Relaxed structures from a DFT study of the gas-phase ligand exchange Al(CH3)2Cl + BH3 → AlH(CH3)2 + BH2Cl

They can include metastable forms and fragments. Learned potentials proposed many of the starting structures.

The reactants' complex (1 Al, 1 B, 2 C, 1 Cl and 9 H atoms, singlet), relaxed in ωB97X-D3(BJ):
14
pbc="F F F"
Al -0.699 -0.23 0.416
C 1.368 0.325 0.666
H 1.255 -0.788 0.601
H 1.495 0.556 1.731
H 2.326 0.458 0.145
C -1.209 -1.453 -0.985
H -1.203 -2.495 -0.625
H -0.542 -1.379 -1.859
H -2.234 -1.236 -1.33
Cl -1.377 -0.518 2.388
B 0.432 1.472 -0.165
H 0.406 1.237 -1.351
H 0.785 2.57 0.157
H -0.804 1.482 0.212

An intermediate (1 Al, 1 B, 2 C, 1 Cl and 9 H atoms, singlet), relaxed in ωB97X-D3(BJ):
14
pbc="F F F"
Al -0.003 0.33 0.066
C -1.594 1.085 -0.742
H -1.854 2.051 -0.278
H -1.453 1.271 -1.82
H -2.462 0.416 -0.625
C 1.83 0.959 0.014
H 1.937 1.911 0.562
H 2.519 0.233 0.474
H 2.168 1.141 -1.02
Cl -0.467 -0.696 2.003
B -0.201 -2.054 0.57
H -1.252 -2.601 0.408
H 0.777 -2.677 0.856
H 0.054 -1.369 -0.468
